Relaxed structures from a DFT study of K on C's site in SiC (P63mc)

They can include metastable forms and reference structures, such as a clean host or a free molecule. Learned potentials proposed many of the starting structures, and made any amorphous part.

A periodic cell (C47KSi48, charge -2, net moment 1 μB), relaxed in HSE06:
96
Lattice="0 0 10.0772 9.2335 5.3309 0 0 10.6619 0" pbc="T T T"
Si 4.619 7.998 0.004
Si 6.154 10.659 0.005
Si 0.002 1.775 1.681
C 1.602 2.697 1.879
C 3.083 5.335 1.882
C 6.161 5.337 1.868
C 1.542 7.985 1.883
C 4.606 7.996 1.89
C 7.636 8.03 1.894
C 0.004 10.593 1.88
C 3.076 10.66 1.868
C 6.149 10.671 1.89
C 9.23 10.653 1.869
C 4.627 13.329 1.882
C 7.694 13.32 1.883
Si 1.543 4.444 2.506
Si 4.624 4.447 2.506
Si 3.072 7.101 2.534
Si 6.142 7.111 2.508
Si 1.544 9.759 2.507
Si 4.611 9.775 2.511
Si 7.683 9.782 2.509
Si 3.09 12.438 2.507
Si 6.157 12.446 2.534
Si 9.231 12.429 2.507
Si 7.692 15.097 2.505
K 0.049 1.755 4.386
C 7.649 4.45 4.376
C 1.51 4.473 4.374
C 4.652 4.467 4.376
C 3.068 7.092 4.418
C 6.118 7.086 4.393
C 1.594 9.758 4.377
C 4.604 9.779 4.397
C 7.693 9.82 4.393
C 3.111 12.393 4.375
C 9.23 12.397 4.38
C 6.159 12.46 4.419
Si 0.003 5.33 5.029
Si 6.156 5.329 5.03
Si 4.566 8.005 5.044
Si 3.08 10.658 5.028
Si 6.122 10.706 5.044
Si 4.612 2.71 5.067
Si 3.109 5.299 5.066
Si 1.508 7.973 5.064
Si 7.732 13.316 5.065
Si 2.226 3.056 5.319
Si 7.069 8.359 5.293
Si 0.003 9.883 5.317
C 0.003 5.337 6.913
C 6.151 5.325 6.914
C 4.603 7.996 6.937
C 3.082 10.658 6.913
C 6.15 10.675 6.938
C 1.52 2.655 6.98
C 3.092 5.37 6.959
C 9.231 5.357 6.984
C 1.574 7.967 6.955
C 7.692 7.997 6.975
C 4.661 13.309 6.959
C 7.67 13.296 6.956
Si 0.006 3.569 7.549
Si 3.118 3.573 7.519
Si 0.003 8.842 7.52
Si 1.557 6.217 7.577
Si 4.617 6.232 7.572
Si 7.682 6.209 7.551
Si 3.076 8.876 7.571
Si 6.119 8.906 7.578
Si 1.55 11.547 7.554
Si 7.686 11.547 7.571
Si 4.623 11.556 7.571
Si 6.169 14.2 7.577
C 0.002 3.593 9.412
C 3.098 3.562 9.435
C 7.661 6.199 9.411
C 0.004 8.864 9.437
C 1.577 11.53 9.419
C 1.54 6.214 9.463
C 4.62 6.225 9.46
C 3.08 8.88 9.459
C 6.145 8.893 9.457
C 4.62 11.549 9.46
C 7.691 11.547 9.46
C 6.163 14.218 9.463
Si 0.001 0.02 10.037
Si 1.525 2.655 10.037
Si 4.613 2.67 10.071
Si 3.079 5.32 10.072
Si 6.154 5.331 10.064
Si 1.531 7.995 10.073
Si 7.732 7.974 10.052
Si 3.084 10.656 10.064
Si 9.232 10.663 10.064
Si 7.706 13.331 10.073

A periodic cell (C47KSi48, charge -3), relaxed in HSE06:
96
Lattice="0 0 10.0772 9.2335 5.3309 0 0 10.6619 0" pbc="T T T"
Si 0 1.776 1.679
C 1.601 2.699 1.881
C 0.001 5.322 1.863
C 3.085 5.337 1.884
C 6.162 5.332 1.865
C 1.544 7.987 1.885
C 4.609 7.997 1.884
C 7.636 8.03 1.88
C 0.001 10.591 1.881
C 3.073 10.663 1.863
C 6.151 10.668 1.884
C 4.628 13.327 1.885
C 7.694 13.317 1.884
Si 1.545 4.448 2.509
Si 4.626 4.446 2.51
Si 0 7.096 2.509
Si 3.079 7.106 2.545
Si 6.144 7.108 2.51
Si 1.543 9.763 2.51
Si 4.609 9.776 2.509
Si 7.689 9.781 2.51
Si 3.087 12.439 2.51
Si 6.157 12.437 2.545
Si 7.691 15.092 2.509
K 0.012 1.777 4.405
C 7.647 4.433 4.376
C 1.521 4.486 4.374
C 4.653 4.462 4.378
C 0.001 7.065 4.38
C 3.08 7.107 4.426
C 6.125 7.068 4.376
C 1.589 9.767 4.374
C 4.582 9.793 4.379
C 7.716 9.819 4.374
C 3.107 12.398 4.374
C 6.159 12.438 4.426
Si 0.002 5.327 5.023
Si 6.159 5.33 5.024
Si 3.076 10.662 5.023
Si 4.62 2.701 5.066
Si 3.113 5.313 5.066
Si 1.51 7.977 5.066
Si 4.616 8.032 5.063
Si 6.127 10.642 5.066
Si 7.727 13.305 5.063
Si 2.232 3.064 5.319
Si 7.011 8.393 5.319
Si 0.003 9.866 5.32
C 0.002 5.334 6.914
C 6.153 5.327 6.914
C 3.083 10.658 6.914
C 0.001 0.022 6.983
C 1.523 2.654 6.981
C 3.092 5.371 6.961
C 1.572 7.963 6.961
C 4.579 7.987 6.957
C 7.717 7.983 6.984
C 6.145 10.703 6.96
C 4.661 13.315 6.962
C 7.67 13.296 6.957
Si 0.004 3.561 7.549
Si 3.116 3.573 7.508
Si 7.689 6.213 7.55
Si 0.003 8.843 7.506
Si 6.123 8.905 7.505
Si 1.55 11.546 7.55
Si 1.557 6.215 7.576
Si 4.614 6.235 7.575
Si 3.072 8.871 7.575
Si 7.683 11.548 7.575
Si 4.624 11.564 7.576
Si 6.171 14.202 7.575
C 0.002 3.593 9.415
C 3.095 3.561 9.435
C 7.66 6.197 9.413
C 0.003 8.865 9.434
C 6.141 8.894 9.434
C 1.576 11.529 9.416
C 1.542 6.214 9.464
C 4.622 6.223 9.463
C 3.076 8.883 9.463
C 7.694 11.546 9.463
C 4.615 11.552 9.464
C 6.164 14.215 9.463
Si 0 0.023 10.04
Si 1.52 2.653 10.041
Si 7.716 7.982 10.039
Si 4.611 2.67 10.074
Si 0.001 5.332 10.065
Si 3.082 5.32 10.074
Si 6.155 5.328 10.065
Si 1.53 7.996 10.075
Si 4.625 8.004 10.074
Si 3.082 10.659 10.065
Si 6.152 10.651 10.074
Si 7.707 13.328 10.074

A periodic cell (C47KSi48, charge +1), relaxed in HSE06 with forces of up to 0.12 eV/Å left:
96
Lattice="0 0 10.0772 9.2335 5.3309 0 0 10.6619 0" pbc="T T T"
Si 0.017 0.012 0.006
Si 6.16 5.334 0.004
Si 1.552 7.988 0.005
Si 4.616 8.004 0.007
Si 7.714 8.005 0.006
Si 6.155 10.677 0.006
Si 7.701 13.324 0.007
C 1.664 2.738 1.765
C 3.119 5.356 1.846
C 4.659 13.35 1.846
C 0.042 0.046 1.923
C 0.014 5.337 1.864
C 6.184 5.347 1.897
C 1.562 7.999 1.887
C 4.644 8.012 1.891
C 7.755 8.009 1.923
C 3.09 10.671 1.864
C 6.17 10.68 1.887
C 7.721 13.344 1.891
Si 0.194 1.889 2.426
Si 1.583 4.49 2.454
Si 4.639 4.455 2.494
Si 0.019 7.107 2.503
Si 3.104 7.117 2.5
Si 6.184 7.126 2.523
Si 1.561 9.776 2.51
Si 4.625 9.79 2.503
Si 7.708 9.791 2.51
Si 3.14 12.453 2.454
Si 6.176 12.457 2.5
Si 7.724 15.12 2.523
C 1.567 4.503 4.347
C 3.144 12.433 4.347
C 4.618 4.443 4.389
C 3.079 7.086 4.391
C 6.087 7.105 4.425
C 1.597 9.718 4.398
C 4.592 9.787 4.397
C 7.676 9.848 4.398
C 9.232 12.41 4.396
C 6.137 12.451 4.391
C 7.66 15.047 4.426
Si 1.671 2.742 4.843
Si 4.634 2.679 5.016
Si 0.01 5.321 5.028
Si 3.1 5.339 5.016
K 8.608 6.748 4.951
Si 1.565 7.915 5.04
Si 4.539 8.015 5.05
Si 3.074 10.675 5.029
Si 6.099 10.726 5.04
Si 7.673 13.251 5.049
Si 6.121 5.311 5.053
Si 6.978 8.445 5.319
Si 0.033 9.819 5.319
C 1.485 2.634 6.782
C 4.607 2.662 6.893
C 3.071 5.323 6.893
C 6.141 5.322 6.929
C 1.542 7.965 6.935
C 4.578 7.993 6.942
C 3.065 10.659 6.91
C 6.13 10.68 6.936
C 9.224 10.653 6.91
C 7.672 13.296 6.942
C 7.621 8.008 6.993
C 9.206 15.925 6.993
Si 3.061 3.544 7.474
Si 9.216 8.879 7.516
Si 1.525 11.538 7.516
Si 1.542 6.195 7.552
Si 4.599 6.218 7.555
Si 7.658 6.198 7.603
Si 3.059 8.878 7.564
Si 6.087 8.912 7.623
Si 7.679 11.537 7.564
Si 4.597 11.564 7.553
Si 9.223 14.143 7.622
Si 6.146 14.201 7.556
C 1.542 0.901 9.414
C 0.013 3.55 9.414
C 3.098 3.565 9.365
C 1.546 6.216 9.44
C 4.63 6.231 9.444
C 4.618 11.558 9.441
C 6.172 14.222 9.444
C 7.701 6.223 9.475
C 0.011 8.874 9.494
C 3.078 8.891 9.452
C 6.152 8.9 9.495
C 7.7 11.547 9.452
Si 1.579 2.688 9.992
Si 4.626 2.677 10.036
Si 3.093 5.333 10.036
Si 0.007 5.328 10.053
Si 3.078 10.67 10.053

A periodic cell (C47KSi48, charge +3), relaxed in HSE06:
96
Lattice="0 0 10.0772 9.2335 5.3309 0 0 10.6619 0" pbc="T T T"
Si 3.086 5.34 0.003
Si 1.546 7.985 0.003
Si 4.607 7.996 0.003
Si 6.151 10.671 0.003
Si 4.63 13.326 0.003
Si 7.692 13.316 0.003
Si 0.001 1.776 1.707
C 1.582 2.688 1.867
C 0.003 5.323 1.893
C 3.087 5.333 1.889
C 6.163 5.333 1.893
C 1.54 7.989 1.889
C 4.613 7.999 1.889
C 7.656 8.018 1.866
C 0.002 10.614 1.867
C 3.074 10.665 1.893
C 6.152 10.663 1.888
C 4.624 13.33 1.889
C 7.697 13.319 1.889
Si 1.551 4.449 2.494
Si 4.622 4.443 2.507
Si 0.001 7.102 2.508
Si 3.079 7.107 2.497
Si 6.144 7.11 2.494
Si 1.543 9.759 2.494
Si 4.614 9.774 2.508
Si 7.686 9.781 2.494
Si 3.092 12.443 2.493
Si 6.157 12.437 2.497
Si 7.692 15.09 2.494
K 9.225 7.101 4.305
C 4.631 4.448 4.407
C 1.548 4.465 4.406
C 0.002 7.092 4.408
C 3.079 7.108 4.394
C 6.134 7.096 4.405
C 1.562 9.757 4.403
C 4.606 9.78 4.408
C 7.694 9.799 4.403
C 3.103 12.431 4.406
C 6.157 12.436 4.394
C 7.676 15.088 4.405
Si 3.128 5.375 5.044
Si 1.557 7.936 5.045
Si 4.559 8.013 5.046
Si 6.115 10.704 5.045
Si 4.682 13.345 5.044
Si 7.682 13.265 5.046
Si 0.001 5.337 5.059
Si 6.153 5.327 5.06
Si 3.086 10.656 5.059
Si 2.094 2.983 5.275
Si 7.132 8.322 5.279
Si 0.003 10.01 5.279
C 0.002 5.336 6.924
C 3.086 5.339 6.925
C 6.151 5.326 6.925
C 1.546 7.984 6.926
C 4.606 7.996 6.927
C 3.085 10.657 6.924
C 6.15 10.671 6.926
C 4.63 13.327 6.925
C 7.691 13.315 6.927
C 1.545 2.667 6.959
C 7.691 7.996 6.962
C 0 10.656 6.961
Si 0.002 3.584 7.559
Si 3.138 3.586 7.604
Si 1.546 6.213 7.573
Si 4.621 6.226 7.572
Si 7.669 6.202 7.561
Si 0.002 8.819 7.603
Si 3.074 8.881 7.573
Si 6.102 8.915 7.603
Si 1.568 11.533 7.559
Si 7.692 11.545 7.573
Si 4.617 11.556 7.573
Si 6.166 14.212 7.572
C 0.003 3.57 9.43
C 7.681 6.209 9.43
C 1.556 11.541 9.43
C 3.105 3.567 9.457
C 1.545 6.213 9.457
C 4.622 6.224 9.457
C 0.004 8.855 9.457
C 3.075 8.883 9.458
C 6.133 8.9 9.457
C 7.694 11.545 9.458
C 4.617 11.555 9.457
C 6.165 14.214 9.457
Si 1.558 2.675 10.017
Si 7.678 8.005 10.016
Si 0.001 10.64 10.017
Si 0.002 5.335 10.072
Si 6.153 5.327 10.072
Si 3.084 10.659 10.072

A periodic cell (C47KSi48, net moment 1 μB), relaxed in HSE06:
96
Lattice="0 0 10.0772 9.2335 5.3309 0 0 10.6619 0" pbc="T T T"
Si 0.016 0.009 0.002
Si 6.16 5.334 0.005
Si 1.549 7.991 0.003
Si 4.619 8.006 0.005
Si 7.711 8.005 0.002
Si 6.156 10.673 0.004
Si 7.704 13.325 0.005
C 1.668 2.74 1.763
C 3.119 5.359 1.85
C 4.662 13.349 1.85
C 0.041 0.045 1.917
C 0.016 5.335 1.857
C 6.182 5.346 1.892
C 1.56 8.002 1.885
C 4.643 8.012 1.888
C 7.754 8.009 1.917
C 3.089 10.674 1.858
C 6.171 10.678 1.885
C 7.721 13.343 1.888
Si 0.194 1.889 2.414
Si 1.582 4.491 2.455
Si 4.64 4.456 2.498
Si 7.722 4.458 2.525
Si 0.019 7.104 2.503
Si 3.102 7.123 2.512
Si 6.182 7.124 2.525
Si 1.561 9.781 2.514
Si 4.623 9.793 2.504
Si 7.712 9.788 2.514
Si 3.142 12.453 2.455
Si 6.181 12.452 2.512
C 1.572 4.505 4.347
C 3.148 12.437 4.348
C 4.614 4.441 4.392
C 0 7.061 4.384
C 3.071 7.101 4.399
C 6.082 7.094 4.413
C 1.59 9.743 4.388
C 4.578 9.797 4.385
C 7.694 9.832 4.388
C 6.148 12.437 4.399
C 7.646 15.05 4.414
Si 1.681 2.747 4.848
K 8.61 6.748 4.939
Si 0.008 5.316 5.021
Si 6.12 5.311 5.046
Si 3.1 5.353 5.014
Si 3.069 10.676 5.021
Si 4.647 13.335 5.015
Si 1.536 7.936 5.052
Si 4.553 8.028 5.054
Si 6.103 10.691 5.052
Si 7.693 13.258 5.055
Si 6.942 8.458 5.337
Si 0.024 9.779 5.337
C 1.489 2.637 6.784
C 4.605 2.664 6.894
C 3.071 5.321 6.894
C 6.142 5.323 6.929
C 3.065 10.658 6.91
C 9.223 10.653 6.91
C 1.553 7.955 6.952
C 4.57 7.987 6.95
C 7.637 8 7
C 6.126 10.694 6.952
C 7.662 13.292 6.951
C 9.208 15.942 6.999
Si 3.063 3.545 7.472
Si 9.216 8.877 7.515
Si 1.523 11.538 7.515
Si 1.544 6.194 7.554
Si 4.598 6.219 7.555
Si 7.665 6.202 7.603
Si 3.059 8.872 7.568
Si 6.09 8.913 7.594
Si 7.674 11.54 7.568
Si 4.598 11.566 7.554
Si 9.225 14.145 7.593
Si 6.146 14.199 7.555
C 1.544 0.903 9.414
C 0.015 3.551 9.414
C 3.1 3.567 9.367
C 1.547 6.214 9.444
C 4.63 6.229 9.445
C 4.616 11.559 9.444
C 6.17 14.222 9.445
C 7.7 6.222 9.476
C 0.01 8.875 9.484
C 3.079 8.893 9.456
C 6.152 8.898 9.485
C 7.702 11.547 9.456
Si 1.579 2.688 9.99
Si 4.628 2.677 10.04
Si 3.093 5.335 10.04
Si 0.008 5.326 10.054
Si 3.078 10.671 10.054

A periodic cell (C47KSi48, charge +5), relaxed in DD-RSH-CAM:
96
Lattice="0 0 10.0772 9.2335 5.3309 0 0 10.6619 0" pbc="T T T"
Si 0 5.34 0.003
Si 6.151 5.327 0.003
Si 3.086 5.351 0.007
Si 1.552 7.981 0.006
Si 4.597 7.993 0.007
Si 3.082 10.658 0.003
Si 6.148 10.681 0.006
Si 4.636 13.323 0.008
Si 7.681 13.311 0.007
Si 9.232 7.108 1.812
C 1.555 2.676 1.859
C 4.616 2.67 1.891
C -0.001 5.326 1.904
C 3.082 5.329 1.89
C 6.16 5.333 1.903
C 1.534 7.992 1.889
C 4.615 8 1.89
C 7.678 8.006 1.861
C 3.071 10.663 1.903
C 6.15 10.659 1.89
C 7.696 13.323 1.89
C 9.232 15.974 1.86
Si 4.616 4.443 2.512
Si 1.545 4.46 2.494
Si 3.075 7.108 2.492
Si 6.136 7.105 2.492
Si 1.546 9.756 2.492
Si 4.613 9.773 2.513
Si 7.685 9.791 2.494
Si 3.094 12.435 2.493
Si 6.153 12.437 2.493
Si 9.23 12.438 2.513
Si 7.682 15.087 2.492
K 0.008 1.779 4.368
C 4.628 4.448 4.413
C 1.544 4.455 4.41
C 3.078 7.107 4.387
C 6.141 7.104 4.407
C 1.546 9.763 4.407
C 4.603 9.779 4.414
C 7.69 9.786 4.408
C 3.09 12.437 4.408
C 6.152 12.438 4.387
C 9.232 12.426 4.414
C 7.683 15.093 4.407
Si 3.132 5.384 5.047
Si 1.56 7.924 5.045
Si 4.544 8.015 5.047
Si 6.102 10.714 5.046
Si 4.688 13.347 5.047
Si 7.672 13.253 5.046
Si 0.001 5.34 5.071
Si 6.148 5.327 5.072
Si 3.085 10.657 5.071
Si 2.087 2.982 5.277
Si 7.15 8.309 5.274
Si 9.231 15.366 5.273
C 0.001 5.34 6.934
C 3.082 5.336 6.926
C 6.149 5.326 6.934
C 1.541 7.991 6.924
C 4.61 7.996 6.926
C 3.085 10.658 6.933
C 6.152 10.667 6.925
C 4.624 13.327 6.927
C 7.692 13.322 6.925
C 1.544 2.668 6.96
C 7.691 7.999 6.957
C 0 10.657 6.957
Si 0.002 3.594 7.563
Si 3.146 3.592 7.618
Si 1.545 6.218 7.576
Si 4.618 6.224 7.577
Si 7.661 6.2 7.563
Si 0.001 8.81 7.617
Si 3.073 8.883 7.577
Si 6.091 8.923 7.616
Si 1.574 11.53 7.563
Si 7.691 11.548 7.576
Si 4.617 11.555 7.577
Si 6.161 14.213 7.577
C 1.54 0.89 9.443
C 0.002 3.557 9.444
C 7.696 6.221 9.443
C 3.111 3.573 9.47
C 1.542 6.213 9.459
C 4.625 6.224 9.46
C 0 8.849 9.469
C 3.073 8.888 9.46
C 6.126 8.904 9.469
C 7.694 11.543 9.459
C 4.611 11.554 9.46
C 6.162 14.218 9.461
Si 1.578 2.688 9.992
Si 7.657 8.019 9.991
Si 0 10.617 9.99

A periodic cell (C47KSi48, charge +4, net moment 1 μB), relaxed in DD-RSH-CAM:
96
Lattice="0 0 10.0772 9.2335 5.3309 0 0 10.6619 0" pbc="T T T"
Si 3.088 5.346 0.002
Si 1.551 7.98 0.003
Si 4.601 7.995 0.003
Si 6.15 10.677 0.003
Si 4.637 13.324 0.002
Si 7.687 13.311 0.003
Si 0.001 1.776 1.842
C 1.558 2.674 1.857
C 4.62 2.668 1.886
C 0.003 5.327 1.889
C 3.083 5.329 1.886
C 6.159 5.33 1.888
C 1.539 7.993 1.886
C 4.617 7.998 1.887
C 7.68 8.004 1.86
C 0.001 10.642 1.86
C 3.078 10.663 1.889
C 6.154 10.66 1.886
C 7.698 13.324 1.887
Si 4.619 4.441 2.508
Si 1.544 4.46 2.492
Si 0.001 7.105 2.509
Si 3.078 7.107 2.499
Si 6.138 7.099 2.493
Si 1.555 9.759 2.493
Si 4.616 9.772 2.509
Si 7.693 9.791 2.493
Si 3.097 12.431 2.492
Si 6.156 12.437 2.499
Si 7.68 15.09 2.493
C 4.633 4.449 4.406
C 1.547 4.464 4.399
C 0.002 7.091 4.407
C 3.079 7.107 4.392
C 6.136 7.096 4.398
K 9.22 7.099 4.438
C 1.562 9.756 4.396
C 4.604 9.78 4.407
C 7.694 9.799 4.396
C 3.102 12.432 4.398
C 6.156 12.437 4.392
C 7.677 15.089 4.399
Si 3.132 5.377 5.042
Si 1.558 7.932 5.043
Si 4.555 8.014 5.044
Si 6.112 10.707 5.043
Si 4.685 13.347 5.042
Si 7.681 13.261 5.044
Si 0.001 5.335 5.058
Si 6.154 5.328 5.059
Si 3.084 10.657 5.058
Si 2.112 2.994 5.272
Si 7.112 8.335 5.277
Si 0.004 9.986 5.277
C 0.002 5.334 6.926
C 3.086 5.338 6.924
C 6.153 5.327 6.927
C 1.546 7.984 6.925
C 4.606 7.996 6.926
C 3.084 10.658 6.926
C 6.15 10.671 6.925
C 4.629 13.327 6.924
C 7.691 13.315 6.926
C 1.547 2.668 6.954
C 7.69 7.997 6.957
C 0 10.654 6.957
Si 0.003 3.581 7.552
Si 3.139 3.587 7.6
Si 1.547 6.212 7.569
Si 4.621 6.227 7.569
Si 7.672 6.204 7.554
Si 0.002 8.818 7.599
Si 3.074 8.881 7.569
Si 6.102 8.916 7.599
Si 1.566 11.535 7.552
Si 7.691 11.545 7.569
Si 4.617 11.557 7.569
Si 6.167 14.212 7.569
C 0.004 3.554 9.436
C 7.695 6.217 9.438
C 1.543 11.55 9.436
C 3.112 3.571 9.461
C 1.545 6.211 9.454
C 4.624 6.225 9.454
C 0.004 8.849 9.461
C 3.073 8.886 9.454
C 6.128 8.902 9.461
C 7.695 11.542 9.454
C 4.614 11.556 9.454
C 6.166 14.215 9.454
Si 1.576 2.685 9.987
Si 7.661 8.015 9.987
Si 0.002 10.62 9.988
Si 0.002 5.337 10.071
Si 6.151 5.326 10.071
Si 3.086 10.657 10.071

A periodic cell (C47KSi48, charge +3), relaxed in DD-RSH-CAM:
96
Lattice="0 0 10.0772 9.2335 5.3309 0 0 10.6619 0" pbc="T T T"
Si 3.087 5.345 0
Si 1.549 7.981 0.001
Si 4.603 7.996 0.001
Si 6.149 10.675 0
Si 4.635 13.325 0
Si 7.689 13.312 0.001
Si 0.002 1.776 1.866
C 1.558 2.675 1.86
C 4.621 2.667 1.885
C 0.003 5.328 1.881
C 3.083 5.33 1.885
C 6.159 5.33 1.881
C 1.54 7.993 1.885
C 4.618 7.997 1.886
C 7.68 8.004 1.862
C 0.002 10.642 1.862
C 3.079 10.663 1.881
C 6.156 10.661 1.885
C 7.698 13.324 1.886
Si 4.62 4.442 2.509
Si 1.542 4.463 2.496
Si 0.002 7.105 2.51
Si 3.079 7.107 2.507
Si 6.138 7.096 2.498
Si 1.559 9.761 2.497
Si 4.616 9.773 2.51
Si 7.696 9.794 2.497
Si 3.099 12.428 2.496
Si 6.157 12.437 2.507
Si 7.678 15.092 2.498
C 7.671 4.428 4.396
C 1.546 4.472 4.396
C 4.636 4.451 4.403
C 0.003 7.088 4.404
C 3.08 7.108 4.399
C 6.133 7.09 4.395
C 1.572 9.756 4.392
C 4.603 9.783 4.404
C 7.699 9.806 4.392
C 3.109 12.427 4.395
C 6.158 12.436 4.398
K 9.21 7.094 4.497
Si 3.129 5.372 5.042
Si 1.556 7.94 5.044
Si 4.565 8.015 5.047
Si 6.117 10.701 5.044
Si 4.679 13.347 5.042
Si 7.688 13.269 5.047
Si 0.001 5.334 5.052
Si 6.155 5.328 5.053
Si 3.083 10.658 5.052
Si 2.139 3.009 5.28
Si 7.082 8.354 5.285
Si 0.007 9.95 5.285
C 0.001 5.331 6.925
C 3.085 5.342 6.926
C 6.154 5.327 6.926
C 1.549 7.981 6.927
C 4.602 7.995 6.93
C 3.08 10.659 6.924
C 6.149 10.676 6.928
C 4.632 13.325 6.926
C 7.687 13.312 6.93
C 1.545 2.667 6.957
C 7.69 7.995 6.96
C 9.232 15.987 6.96
Si 0.003 3.572 7.548
Si 1.558 11.54 7.548
Si 3.132 3.583 7.585
Si 1.549 6.212 7.567
Si 4.618 6.229 7.565
Si 7.678 6.207 7.551
Si 0.001 8.824 7.583
Si 3.074 8.878 7.566
Si 6.106 8.912 7.582
Si 7.688 11.546 7.566
Si 4.618 11.558 7.567
Si 6.167 14.208 7.565
C 0.003 3.554 9.436
C 7.694 6.216 9.438
C 1.542 11.55 9.435
C 3.112 3.571 9.456
C 1.544 6.21 9.453
C 4.623 6.225 9.453
C 0.004 8.849 9.457
C 3.073 8.885 9.453
C 6.129 8.903 9.457
C 7.694 11.542 9.453
C 4.613 11.555 9.453
C 6.166 14.214 9.453
Si 1.575 2.684 9.987
Si 7.661 8.014 9.987
Si 0.001 10.62 9.987
Si 0.002 5.337 10.067
Si 6.15 5.326 10.067
Si 3.086 10.658 10.067

A periodic cell (C47KSi48, charge +2, net moment 1 μB), relaxed in DD-RSH-CAM:
96
Lattice="0 0 10.0772 9.2335 5.3309 0 0 10.6619 0" pbc="T T T"
Si 3.086 5.338 0.001
Si 1.545 7.985 0.001
Si 4.609 7.998 0.002
Si 6.151 10.669 0.001
Si 4.629 13.327 0.001
Si 7.694 13.317 0.002
Si 0.003 1.776 1.732
C 1.585 2.69 1.868
C 0.003 5.324 1.885
C 3.087 5.333 1.887
C 6.163 5.332 1.885
C 1.541 7.989 1.887
C 4.614 7.999 1.888
C 7.655 8.02 1.868
C 0.003 10.613 1.868
C 3.075 10.665 1.885
C 6.153 10.664 1.887
C 4.625 13.33 1.887
C 7.697 13.32 1.888
Si 4.623 4.444 2.508
Si 1.549 4.452 2.498
Si 0.002 7.101 2.509
Si 3.079 7.107 2.505
Si 6.144 7.107 2.498
Si 1.546 9.76 2.498
Si 4.614 9.775 2.509
Si 7.689 9.783 2.498
Si 3.093 12.44 2.497
Si 6.157 12.437 2.505
Si 7.69 15.092 2.498
C 7.669 4.428 4.402
C 1.546 4.474 4.402
C 4.634 4.45 4.404
C 0.003 7.09 4.404
C 3.08 7.109 4.4
C 6.132 7.088 4.401
K 9.213 7.096 4.369
C 1.573 9.757 4.398
C 4.604 9.782 4.405
C 7.7 9.807 4.398
C 3.11 12.425 4.401
C 6.159 12.436 4.4
Si 3.126 5.369 5.044
Si 1.554 7.944 5.046
Si 4.569 8.014 5.048
Si 6.12 10.698 5.046
Si 4.675 13.345 5.044
Si 7.689 13.273 5.048
Si 0.001 5.336 5.053
Si 6.153 5.327 5.054
Si 3.085 10.657 5.053
Si 2.123 3 5.282
Si 7.098 8.344 5.287
Si 0.006 9.97 5.287
C 0.001 5.333 6.923
C 3.084 5.343 6.927
C 6.151 5.326 6.924
C 1.549 7.981 6.928
C 4.601 7.994 6.931
C 3.082 10.658 6.923
C 6.149 10.675 6.929
C 4.632 13.324 6.926
C 7.687 13.312 6.931
C 1.542 2.665 6.961
C 7.692 7.993 6.965
C 9.231 15.989 6.965
Si 0.002 3.574 7.555
Si 3.13 3.582 7.589
Si 1.548 6.213 7.571
Si 4.618 6.229 7.569
Si 7.675 6.206 7.559
Si 0.001 8.826 7.588
Si 3.074 8.878 7.57
Si 6.107 8.911 7.587
Si 1.559 11.539 7.555
Si 7.689 11.546 7.569
Si 4.617 11.557 7.571
Si 6.167 14.208 7.569
C 0.003 3.569 9.43
C 7.68 6.208 9.431
C 1.555 11.542 9.43
C 3.106 3.568 9.452
C 1.544 6.212 9.456
C 4.621 6.225 9.456
C 0.005 8.854 9.453
C 3.074 8.883 9.457
C 6.133 8.901 9.453
C 7.693 11.545 9.457
C 4.615 11.555 9.457
C 6.165 14.213 9.456
Si 1.558 2.675 10.017
Si 7.678 8.005 10.017
Si 0.001 10.64 10.017
Si 0.002 5.335 10.068
Si 6.152 5.327 10.068
Si 3.083 10.659 10.068

A periodic cell (C47KSi48, charge +1, net moment 2 μB), relaxed in DD-RSH-CAM:
96
Lattice="0 0 10.0772 9.2335 5.3309 0 0 10.6619 0" pbc="T T T"
Si 3.085 5.335 0
Si 1.542 7.986 0.001
Si 4.609 7.999 0.002
Si 6.149 10.668 0.002
Si 4.627 13.328 -0.001
Si 7.696 13.317 0.001
Si 0.002 1.775 1.74
C 1.585 2.688 1.866
C 0.001 5.325 1.879
C 3.084 5.333 1.885
C 6.16 5.332 1.878
C 1.542 7.989 1.886
C 4.613 7.998 1.888
C 7.654 8.02 1.869
C 0.002 10.611 1.867
C 3.075 10.662 1.879
C 6.152 10.665 1.888
C 4.625 13.329 1.885
C 7.696 13.321 1.886
Si 4.622 4.444 2.509
Si 1.544 4.451 2.501
Si 0.001 7.1 2.51
Si 3.078 7.104 2.515
Si 6.143 7.104 2.501
Si 1.548 9.76 2.502
Si 4.612 9.775 2.511
Si 7.689 9.784 2.501
Si 3.092 12.435 2.501
Si 6.157 12.439 2.515
Si 7.687 15.094 2.5
K 0.011 1.773 4.396
C 7.661 4.435 4.39
C 1.532 4.473 4.389
C 4.637 4.455 4.396
C 0.001 7.085 4.398
C 3.081 7.102 4.405
C 6.13 7.085 4.395
C 1.578 9.752 4.39
C 4.602 9.782 4.402
C 7.698 9.812 4.393
C 3.114 12.412 4.388
C 6.16 12.443 4.405
Si 0.002 5.332 5.044
Si 3.119 5.35 5.046
Si 6.154 5.328 5.045
Si 1.547 7.951 5.046
Si 4.572 8.013 5.047
Si 3.081 10.659 5.043
Si 6.12 10.698 5.045
Si 4.656 13.347 5.047
Si 7.699 13.284 5.048
Si 2.174 3.027 5.3
Si 7.083 8.352 5.292
Si 0.001 9.937 5.299
C 0.001 5.333 6.921
C 6.152 5.326 6.922
C 3.087 5.35 6.936
C 1.556 7.979 6.934
C 4.6 7.994 6.934
C 3.081 10.659 6.921
C 6.149 10.678 6.932
C 4.639 13.32 6.936
C 7.684 13.309 6.936
C 1.536 2.664 6.973
C 9.23 5.334 6.976
C 7.695 7.993 6.972
Si 0.004 3.571 7.554
Si 3.125 3.579 7.57
Si 1.551 6.214 7.57
Si 4.617 6.229 7.568
Si 7.678 6.207 7.557
Si 0.002 8.832 7.571
Si 3.074 8.879 7.569
Si 6.111 8.91 7.579
Si 1.555 11.543 7.554
Si 7.688 11.547 7.568
Si 4.619 11.558 7.57
Si 6.167 14.206 7.569
C 0.002 3.57 9.432
C 3.108 3.569 9.448
C 7.679 6.209 9.432
C 0.004 8.852 9.449
C 1.555 11.541 9.432
C 1.544 6.212 9.457
C 4.622 6.226 9.456
C 3.074 8.884 9.457
C 6.132 8.901 9.452
C 7.692 11.543 9.457
C 4.615 11.554 9.457
C 6.166 14.214 9.457
Si 1.561 2.676 10.016
Si 7.678 8.005 10.019
Si 0 10.638 10.017
Si 0.001 5.335 10.068
Si 6.152 5.327 10.068
Si 3.083 10.658 10.068
